Relaxed structures from a DFT study of these cases:
- the reaction Al* + F* + HNMe2(g) → Al(NMe2)* + HF(g) at a top Al atom (originally bonded to 5 F) on amorphous AlF3
- the reaction Al(NMe2)* + 2 F* → Al vacancy + AlF2(NMe2)(g) at a top Al atom (originally bonded to 5 F) on amorphous AlF3
- the reaction Al* + 3 F* → Al vacancy + AlF3(g) at a top Al atom (originally bonded to 5 F) on amorphous AlF3
- the reaction Al* + 3 F* + HNMe2(g) → Al vacancy + AlF2(NMe2)(g) + HF(g) at a top Al atom (originally bonded to 5 F) on amorphous AlF3
- gaseous AlF2(NMe2)
- the reaction Al* + F* + Ga(NMe2)3(g) → Al(NMe2)* + GaF(NMe2)2(g) at a top Al atom (originally bonded to 5 F) on amorphous AlF3
- the reaction Al* + 3 F* + Ga(NMe2)3(g) → Al vacancy + AlF2(NMe2)(g) + GaF(NMe2)2(g) at a top Al atom (originally bonded to 5 F) on amorphous AlF3
- a top Al atom (originally bonded to 5 F) carrying 1 NMe2 (the surface has 1 F fewer) on amorphous AlF3

They can include metastable forms and reference structures, such as a clean host or a free molecule. Learned potentials proposed many of the starting structures, and made any amorphous part.

A slab (Al26C2F77H6N), relaxed in r2SCAN+rVV10 with the first 46 atoms held:
112
Lattice="11.8 0 0 0 11.8 0 0 0 30" pbc="T T F"
F 4.232 4.825 6
F 7.532 1.779 6.13
F 10.342 5.325 6.443
F 2.016 9.974 6.829
F 7.903 9.888 6.899
Al 4.697 4.267 7.444
F 6.122 3.341 7.53
Al 11.364 5.458 7.707
F 3.71 11.646 7.723
Al 7.35 1.844 7.753
F 1.009 4.67 7.779
F 11.747 7.155 7.963
F 8.115 0.281 8.149
F 3.412 3.431 8.271
Al 2.283 10.611 8.316
F 5.844 1.202 8.478
F 8.47 3.032 8.482
Al 7.776 10.323 8.475
F 5.192 5.487 8.572
F 8.336 5.902 8.649
F 10.634 9.55 8.709
F 6.002 10.549 8.81
F 1.229 0.101 8.916
F 10.462 4.67 9.047
F 7.917 8.578 9.028
F 1.334 9.37 9.172
Al 4.735 11.797 9.189
F 10.519 0.716 9.45
Al 11.653 8.364 9.37
F 3.644 1.397 9.634
Al 8.75 4.389 9.651
F 3.485 10.546 9.693
F 10.215 7.314 9.765
F 1.349 2.265 10.023
F 6.98 4.283 10.031
F 1.316 7.132 9.981
Al 8.42 7.184 9.966
Al 3.026 3.008 10.056
Al 0.193 0.911 10.197
F 8.186 10.702 10.195
F 4.612 3.821 10.345
F 2.213 4.594 10.252
F 6.625 6.798 10.317
F 7.722 1.379 10.414
Al 5.566 5.362 10.387
F 4.015 6.357 10.532
F 5.32 0.177 10.88
F 8.839 5.689 10.892
F 9.3 3.35 11
Al 2.309 6.22 11.118
F 11.463 8.989 11.113
F 0.519 11.39 11.336
Al 8.424 0.208 11.39
F 8.629 8.205 11.448
F 11.196 1.859 11.518
F 3.239 2.468 11.796
F 0.759 5.857 11.906
F 9.886 11.082 11.891
F 5.308 9.752 12.055
F 5.817 5.041 12.157
F 2.486 7.557 12.308
F 3.099 5.127 12.426
Al 11.393 10.169 12.444
F 7.105 11.569 12.494
F 3.434 11.675 12.548
F 8.933 1.438 12.609
Al 10.039 2.819 12.575
F 11.147 4.175 12.563
F 5.274 7.338 12.646
Al 5.284 11.469 12.6
F 10.232 6.651 12.763
F 7.614 6.544 12.885
F 1.349 1.754 13.049
F 1.107 9.477 13.087
Al 8.875 7.816 13.189
Al 3.151 1.522 13.321
F 4.975 1.286 13.43
Al 11.63 5.686 13.391
F 10.157 9.112 13.37
F 7.419 8.913 13.538
Al 6.08 6.051 13.646
Al 5.528 8.84 13.62
F 8.977 3.878 13.651
F 11.601 11.411 13.803
F 10.912 2.118 14.013
F 0.53 7.177 14.015
Al 2.065 8.196 14.025
F 3.768 8.865 13.97
Al 2.996 4.908 14.117
F 1.248 4.704 14.185
F 5.516 10.58 14.194
F 3.229 3.141 14.254
F 4.724 5.135 14.414
Al 0.513 1.068 14.486
F 2.387 0.709 14.73
F 7.126 5.121 14.74
F 2.817 6.56 14.672
F 10.691 5.255 14.824
F 8.917 6.964 14.81
F 5.897 7.489 14.82
Al 8.907 5.081 15.078
F 1.754 8.863 15.517
F 0.289 1.267 16.1
N 8.89 4.434 16.718
H 10.96 4.015 16.811
H 6.815 4.653 17.045
C 10.066 3.961 17.43
C 7.711 4.292 17.551
H 9.947 2.913 17.735
H 7.541 3.242 17.828
H 10.248 4.549 18.34
H 7.816 4.858 18.487

A slab (Al26C2F77H6N), relaxed in r2SCAN+rVV10 with the first 46 atoms held:
112
Lattice="11.8 0 0 0 11.8 0 0 0 30" pbc="T T F"
F 4.232 4.825 6
F 7.532 1.779 6.13
F 10.342 5.325 6.443
F 2.016 9.974 6.829
F 7.903 9.888 6.899
Al 4.697 4.267 7.444
F 6.122 3.341 7.53
Al 11.364 5.458 7.707
F 3.71 11.646 7.723
Al 7.35 1.844 7.753
F 1.009 4.67 7.779
F 11.747 7.155 7.963
F 8.115 0.281 8.149
F 3.412 3.431 8.271
Al 2.283 10.611 8.316
F 5.844 1.202 8.478
F 8.47 3.032 8.482
Al 7.776 10.323 8.475
F 5.192 5.487 8.572
F 8.336 5.902 8.649
F 10.634 9.55 8.709
F 6.002 10.549 8.81
F 1.229 0.101 8.916
F 10.462 4.67 9.047
F 7.917 8.578 9.028
F 1.334 9.37 9.172
Al 4.735 11.797 9.189
F 10.519 0.716 9.45
Al 11.653 8.364 9.37
F 3.644 1.397 9.634
Al 8.75 4.389 9.651
F 3.485 10.546 9.693
F 10.215 7.314 9.765
F 1.349 2.265 10.023
F 6.98 4.283 10.031
F 1.316 7.132 9.981
Al 8.42 7.184 9.966
Al 3.026 3.008 10.056
Al 0.193 0.911 10.197
F 8.186 10.702 10.195
F 4.612 3.821 10.345
F 2.213 4.594 10.252
F 6.625 6.798 10.317
F 7.722 1.379 10.414
Al 5.566 5.362 10.387
F 4.015 6.357 10.532
F 5.319 0.173 10.882
F 8.836 5.687 10.893
F 9.293 3.346 11.001
Al 2.311 6.222 11.108
F 11.455 8.987 11.111
F 0.513 11.388 11.33
Al 8.423 0.209 11.392
F 11.196 1.859 11.514
F 8.599 8.182 11.464
F 3.241 2.464 11.795
F 0.747 5.87 11.873
F 9.882 11.087 11.89
F 5.315 9.739 12.05
F 5.835 5.032 12.172
F 2.489 7.556 12.297
F 3.068 5.122 12.406
Al 11.39 10.17 12.439
F 11.141 4.188 12.523
F 7.103 11.573 12.497
F 3.433 11.668 12.55
F 8.932 1.447 12.613
Al 10.055 2.82 12.568
Al 5.28 11.454 12.599
F 10.215 6.66 12.747
F 5.333 7.309 12.669
F 1.349 1.718 13.033
F 7.661 6.475 12.98
F 1.119 9.496 13.059
Al 8.875 7.814 13.209
Al 3.147 1.519 13.317
Al 11.623 5.706 13.349
F 4.972 1.279 13.433
F 10.156 9.115 13.367
F 7.428 8.897 13.547
Al 5.526 8.822 13.615
F 9.023 3.886 13.669
Al 6.108 6.006 13.73
F 11.592 11.405 13.796
F 10.932 2.125 14.004
H 6.721 3.172 14.002
F 0.509 7.21 13.962
Al 2.052 8.208 14.009
F 3.762 8.852 13.951
F 1.206 4.694 14.142
Al 2.932 4.92 14.093
F 3.203 3.15 14.242
F 5.514 10.569 14.189
F 4.624 5.193 14.377
Al 0.514 1.054 14.486
F 2.394 0.721 14.738
F 2.735 6.565 14.678
F 10.726 5.305 14.792
F 8.957 6.995 14.867
F 5.878 7.533 14.851
C 6.689 3.529 15.03
N 7.038 4.982 15.101
Al 8.961 5.11 15.074
H 5.687 3.363 15.425
F 1.735 8.895 15.49
H 7.387 2.941 15.632
F 0.271 1.206 16.099
C 6.64 5.446 16.472
F 9.245 4.459 16.572
H 5.554 5.503 16.561
H 7.05 6.434 16.673
H 7.026 4.751 17.215

A slab (Al26C2F77H6N), relaxed in r2SCAN+rVV10 with the first 46 atoms held:
112
Lattice="11.8 0 0 0 11.8 0 0 0 30" pbc="T T F"
F 4.232 4.825 6
F 7.532 1.779 6.13
F 10.342 5.325 6.443
F 2.016 9.974 6.829
F 7.903 9.888 6.899
Al 4.697 4.267 7.444
F 6.122 3.341 7.53
Al 11.364 5.458 7.707
F 3.71 11.646 7.723
Al 7.35 1.844 7.753
F 1.009 4.67 7.779
F 11.747 7.155 7.963
F 8.115 0.281 8.149
F 3.412 3.431 8.271
Al 2.283 10.611 8.316
F 5.844 1.202 8.478
F 8.47 3.032 8.482
Al 7.776 10.323 8.475
F 5.192 5.487 8.572
F 8.336 5.902 8.649
F 10.634 9.55 8.709
F 6.002 10.549 8.81
F 1.229 0.101 8.916
F 10.462 4.67 9.047
F 7.917 8.578 9.028
F 1.334 9.37 9.172
Al 4.735 11.797 9.189
F 10.519 0.716 9.45
Al 11.653 8.364 9.37
F 3.644 1.397 9.634
Al 8.75 4.389 9.651
F 3.485 10.546 9.693
F 10.215 7.314 9.765
F 1.349 2.265 10.023
F 6.98 4.283 10.031
F 1.316 7.132 9.981
Al 8.42 7.184 9.966
Al 3.026 3.008 10.056
Al 0.193 0.911 10.197
F 8.186 10.702 10.195
F 4.612 3.821 10.345
F 2.213 4.594 10.252
F 6.625 6.798 10.317
F 7.722 1.379 10.414
Al 5.566 5.362 10.387
F 4.015 6.357 10.532
F 5.319 0.176 10.881
F 8.839 5.689 10.892
F 9.301 3.35 11
Al 2.309 6.22 11.118
F 11.463 8.989 11.113
F 0.519 11.39 11.336
Al 8.424 0.208 11.39
F 8.628 8.205 11.448
F 11.196 1.86 11.518
F 3.24 2.467 11.796
F 0.759 5.857 11.905
F 9.886 11.081 11.89
F 5.309 9.752 12.056
F 5.816 5.041 12.157
F 2.486 7.557 12.308
F 3.098 5.127 12.426
Al 11.393 10.169 12.444
F 7.105 11.57 12.494
F 3.435 11.675 12.55
F 8.934 1.438 12.609
Al 10.04 2.818 12.575
F 11.147 4.175 12.565
F 5.273 7.337 12.647
Al 5.284 11.469 12.602
F 10.232 6.65 12.763
F 7.614 6.544 12.885
F 1.349 1.75 13.046
F 1.108 9.477 13.086
Al 8.874 7.817 13.188
Al 3.151 1.522 13.322
F 4.975 1.287 13.433
Al 11.63 5.686 13.391
F 10.157 9.112 13.37
F 7.42 8.913 13.538
F 8.977 3.877 13.649
Al 6.08 6.05 13.646
Al 5.528 8.839 13.621
F 11.601 11.409 13.802
F 10.915 2.117 14.011
F 0.53 7.177 14.014
Al 2.064 8.196 14.025
F 3.769 8.864 13.971
Al 2.995 4.908 14.117
F 1.247 4.706 14.186
F 5.517 10.579 14.196
F 3.226 3.142 14.253
F 4.723 5.134 14.415
Al 0.513 1.067 14.487
F 2.386 0.711 14.732
F 7.126 5.111 14.732
F 2.817 6.561 14.672
F 10.689 5.261 14.827
F 8.915 6.963 14.81
F 5.9 7.486 14.82
Al 8.906 5.083 15.077
F 1.752 8.861 15.517
F 0.284 1.259 16.1
N 8.886 4.442 16.72
H 6.798 4.153 16.846
H 10.974 4.554 17.035
C 7.699 4.033 17.447
C 10.068 4.226 17.54
H 7.763 2.978 17.747
H 10.191 3.163 17.786
H 7.57 4.621 18.366
H 9.995 4.779 18.486

A slab (Al26C2F77H6N), relaxed in r2SCAN+rVV10 with the first 46 atoms held:
112
Lattice="11.8 0 0 0 11.8 0 0 0 30" pbc="T T F"
F 4.232 4.825 6
F 7.532 1.779 6.13
F 10.342 5.325 6.443
F 2.016 9.974 6.829
F 7.903 9.888 6.899
Al 4.697 4.267 7.444
F 6.122 3.341 7.53
Al 11.364 5.458 7.707
F 3.71 11.646 7.723
Al 7.35 1.844 7.753
F 1.009 4.67 7.779
F 11.747 7.155 7.963
F 8.115 0.281 8.149
F 3.412 3.431 8.271
Al 2.283 10.611 8.316
F 5.844 1.202 8.478
F 8.47 3.032 8.482
Al 7.776 10.323 8.475
F 5.192 5.487 8.572
F 8.336 5.902 8.649
F 10.634 9.55 8.709
F 6.002 10.549 8.81
F 1.229 0.101 8.916
F 10.462 4.67 9.047
F 7.917 8.578 9.028
F 1.334 9.37 9.172
Al 4.735 11.797 9.189
F 10.519 0.716 9.45
Al 11.653 8.364 9.37
F 3.644 1.397 9.634
Al 8.75 4.389 9.651
F 3.485 10.546 9.693
F 10.215 7.314 9.765
F 1.349 2.265 10.023
F 6.98 4.283 10.031
F 1.316 7.132 9.981
Al 8.42 7.184 9.966
Al 3.026 3.008 10.056
Al 0.193 0.911 10.197
F 8.186 10.702 10.195
F 4.612 3.821 10.345
F 2.213 4.594 10.252
F 6.625 6.798 10.317
F 7.722 1.379 10.414
Al 5.566 5.362 10.387
F 4.015 6.357 10.532
F 5.331 0.188 10.872
F 8.845 5.699 10.891
F 9.307 3.391 11.056
Al 2.287 6.207 11.131
F 11.461 8.985 11.109
F 0.515 11.397 11.339
Al 8.433 0.21 11.387
F 8.667 8.219 11.436
F 11.199 1.885 11.508
F 3.239 2.471 11.794
F 9.895 11.089 11.905
F 0.751 5.825 11.964
F 5.315 9.766 12.036
F 5.818 5.045 12.149
F 2.521 7.561 12.281
F 3.134 5.125 12.414
Al 11.412 10.156 12.436
F 7.116 11.57 12.488
F 3.452 11.685 12.541
F 8.915 1.453 12.606
Al 10.052 2.804 12.618
F 5.265 7.353 12.63
Al 5.299 11.479 12.589
F 11.165 4.146 12.736
F 7.603 6.586 12.832
F 10.195 6.596 12.89
F 1.165 9.497 13.025
F 1.37 1.725 13.058
Al 8.861 7.836 13.176
Al 3.181 1.53 13.319
F 5.001 1.296 13.414
F 10.177 9.098 13.368
Al 11.641 5.676 13.547
F 7.422 8.954 13.494
Al 6.089 6.073 13.616
Al 5.543 8.857 13.597
F 9.067 3.829 13.842
F 11.639 11.334 13.828
F 0.583 7.235 13.929
F 10.915 1.957 13.983
Al 2.104 8.22 13.981
F 3.787 8.895 13.955
Al 3.056 4.92 14.103
F 3.28 3.14 14.245
F 1.335 4.7 14.187
F 5.529 10.594 14.181
F 4.759 5.153 14.422
Al 0.564 0.99 14.484
F 7.145 5.104 14.631
F 2.852 6.582 14.648
F 2.433 0.692 14.731
F 8.773 7.056 14.826
F 5.92 7.512 14.794
Al 8.89 5.198 15.118
N 10.805 5.413 15.299
F 1.755 8.878 15.475
H 11.003 3.299 15.579
H 10.862 7.527 15.734
F 0.323 1.197 16.095
C 11.24 4.222 16.091
C 11.084 6.577 16.206
H 0.512 4.253 16.286
H 0.341 6.583 16.48
F 8.514 4.776 16.676
H 10.721 4.214 17.048
H 10.489 6.478 17.116
